Relaxed structures: Pnma NaMgF3(001) on R3c LiTaO3(11-20)

1 cell of NaMgF3(001) on 1 of LiTaO3(11-20), with [100] along [1-10-1]; the film is strained by +3.9% and −5.0% in the plane and +0.6% along its normal. The learned potential PET-MAD placed the film on the substrate, for up to three pairs of terminations. DFT then relaxed up to 6 Å on each side of the interface, with the rest of the substrate held and the rest of the film rigid, and the same atoms of each slab alone.

The strained slab of Pnma NaMgF3(001) alone (42 F, 14 Mg and 14 Na atoms), relaxed in r2SCAN+rVV10:
70
Lattice="5.4536 0 0 0.6605 7.4462 0 0 0 32" pbc="T T F"
F 1.458 1.381 7.117
F 1.752 5.23 7.099
F 5.01 3.422 7.366
Na 2.644 3.288 7.575
Na 2.967 6.963 7.853
Mg 5.284 1.611 8.048
Mg 5.576 5.177 8.043
F 5.361 7.146 8.012
F 3.609 1.873 9.076
F 3.863 5.039 9.056
F 0.782 2.053 9.66
F 1.012 5.066 9.742
F 2.669 7.213 10.103
Mg 2.416 1.62 10.649
Na 4.999 3.53 10.673
Mg 2.73 5.347 10.666
Na 5.86 7.154 10.708
F 2.771 3.479 11.179
F 4.002 1.226 11.764
F 4.357 5.728 11.75
F 1.291 1.239 12.256
F 1.659 5.717 12.296
F 5.489 3.483 12.821
Mg 5.145 1.624 13.348
Mg 5.476 5.348 13.349
Na 3.204 7.184 13.284
Na 2.292 3.51 13.411
F 5.462 7.212 13.875
F 3.551 2.013 14.427
F 3.845 4.97 14.406
F 0.824 2.013 14.921
F 1.118 4.971 14.941
F 2.736 7.212 15.472
Na 5.019 3.51 15.936
Mg 2.419 1.625 15.999
Mg 2.75 5.348 15.998
Na 5.932 7.184 16.062
F 2.762 3.483 16.526
F 4.014 1.236 17.076
F 4.381 5.724 17.059
F 1.288 1.238 17.573
F 1.654 5.721 17.59
F 5.489 3.483 18.123
Mg 5.145 1.624 18.65
Na 3.204 7.184 18.586
Na 2.292 3.51 18.713
Mg 5.476 5.348 18.651
F 5.462 7.212 19.177
F 3.551 2.013 19.728
F 3.845 4.97 19.708
F 0.84 2.021 20.23
F 1.149 4.969 20.244
F 2.736 7.213 20.817
Mg 2.428 1.628 21.336
Na 5.097 3.545 21.286
Mg 2.773 5.346 21.328
Na 5.959 7.162 21.321
F 2.831 3.48 21.885
F 4.061 1.201 22.328
F 4.488 5.63 22.257
F 1.242 1.384 22.92
F 1.643 5.651 22.941
Mg 5.014 1.64 23.933
Mg 5.377 5.518 23.948
F 5.603 3.552 24
Na 2.538 3.73 24.131
Na 2.861 7.41 24.417
F 5.951 7.276 24.624
F 3.392 1.866 24.881
F 3.752 5.469 24.906

The interface (42 F, 16 Li, 14 Mg, 14 Na, 48 O and 16 Ta atoms), relaxed in r2SCAN+rVV10:
150
Lattice="5.4536 0 0 0.6605 7.4462 0 0 0 51.84" pbc="T T F"
O 1.459 1.001 6.709
O 3.684 5.318 6.816
O 5.577 3.393 6.942
Li 2.628 3.689 7.414
Li 3.29 7.171 7.398
Ta 5.497 1.573 7.622
Ta 5.247 5.171 7.726
O 5.441 7.133 7.769
O 3.503 2.045 8.477
O 1.659 4.832 8.652
O 0.751 1.888 9.309
O 4.472 4.71 9.357
O 2.903 7.151 9.52
Ta 2.657 1.63 10.1
Ta 2.766 5.359 10.181
Li 0.175 0.107 10.334
Li 0.433 3.647 10.265
O 2.503 3.407 10.817
O 1.067 5.752 11.122
O 4.098 1.019 11.159
O 1.323 1.058 11.74
O 3.78 5.685 11.837
O 5.239 3.431 12.1
Li 2.76 0.021 12.754
Ta 5.257 1.629 12.754
Li 3.09 3.744 12.754
Ta 5.587 5.352 12.754
O 5.569 7.154 13.407
O 3.444 1.983 13.662
O 1.66 4.754 13.748
O 4.387 4.754 14.316
O 0.717 1.983 14.401
O 2.842 7.154 14.657
Li 0.033 0.021 15.31
Ta 2.53 1.629 15.31
Li 0.363 3.744 15.31
Ta 2.86 5.352 15.31
O 2.512 3.431 15.963
O 1.047 5.706 16.219
O 4.056 1.031 16.304
O 1.33 1.031 16.872
O 3.774 5.706 16.958
O 5.239 3.431 17.213
Li 2.76 0.021 17.866
Ta 5.257 1.629 17.866
Li 3.09 3.744 17.866
Ta 5.587 5.352 17.866
O 5.569 7.154 18.52
O 3.444 1.983 18.775
O 1.66 4.754 18.861
O 4.387 4.754 19.428
O 0.717 1.983 19.514
O 2.842 7.154 19.769
Li 0.033 0.021 20.423
Ta 2.53 1.629 20.423
Li 0.363 3.744 20.423
Ta 2.86 5.352 20.423
O 2.512 3.431 21.076
O 4.053 1.041 21.425
O 1.06 5.699 21.35
O 1.35 1.021 21.988
O 3.787 5.715 22.071
O 5.251 3.431 22.324
Li 3.123 3.711 22.933
Li 2.789 0.042 22.962
Ta 5.306 1.639 22.988
Ta 5.533 5.369 23.001
O 5.591 7.162 23.646
O 3.48 2.003 23.877
O 1.728 4.773 23.897
O 0.717 1.992 24.633
O 4.457 4.768 24.581
O 2.934 7.167 24.886
Ta 2.709 5.327 25.441
Ta 2.608 1.62 25.497
Li 5.36 0.028 25.686
Li 5.705 3.659 25.688
O 2.49 3.435 26.135
O 1.239 5.775 26.528
O 3.945 1.131 26.679
F 1.217 1.06 26.974
F 3.883 5.644 27.152
F 5.288 3.465 27.593
Mg 5.59 5.354 28.15
Mg 5.223 1.589 28.19
Na 2.705 7.038 28.339
Na 2.945 3.485 28.356
F 5.829 7.187 28.824
F 1.692 4.999 29.346
F 1.315 2.035 29.409
F 4.045 2 29.736
F 4.393 4.933 29.749
F 3.182 7.197 30.453
Na 5.644 3.464 30.846
Mg 2.488 1.628 30.922
Mg 2.843 5.33 30.932
Na 5.457 7.233 30.995
F 2.51 3.486 31.464
F 0.883 1.233 32.017
F 1.25 5.723 32.021
F 3.621 1.256 32.508
F 3.987 5.715 32.502
F 5.231 3.477 33.071
Na 2.723 7.223 33.534
Mg 5.244 1.613 33.599
Mg 5.575 5.336 33.598
Na 2.974 3.45 33.661
F 5.918 7.194 34.125
F 1.422 1.99 34.656
F 1.715 4.948 34.676
F 4.149 1.99 35.19
F 4.442 4.947 35.171
F 3.191 7.194 35.721
Mg 2.517 1.612 36.248
Na 5.701 3.45 36.186
Mg 2.848 5.336 36.249
Na 5.449 7.223 36.312
F 2.504 3.477 36.776
F 0.886 1.236 37.309
F 1.252 5.724 37.326
F 3.613 1.239 37.84
F 3.978 5.722 37.823
F 5.231 3.477 38.373
Na 2.723 7.223 38.836
Mg 5.244 1.613 38.9
Mg 5.575 5.336 38.9
Na 2.974 3.45 38.963
F 5.918 7.194 39.427
F 1.422 1.99 39.958
F 1.715 4.948 39.978
F 4.118 1.991 40.493
F 4.427 4.939 40.48
F 3.191 7.193 41.066
Na 5.623 3.415 41.536
Mg 2.494 1.614 41.578
Mg 2.838 5.332 41.586
Na 5.422 7.245 41.571
F 2.435 3.481 42.135
F 0.778 1.331 42.507
F 1.206 5.76 42.578
F 3.624 1.31 43.191
F 4.024 5.576 43.17
Mg 5.343 1.442 44.198
Mg 5.706 5.32 44.182
F 5.117 3.409 44.251
Na 2.728 3.231 44.381
Na 3.066 6.996 44.667
F 5.43 7.131 44.874
F 1.874 5.095 45.131
F 1.515 1.492 45.156
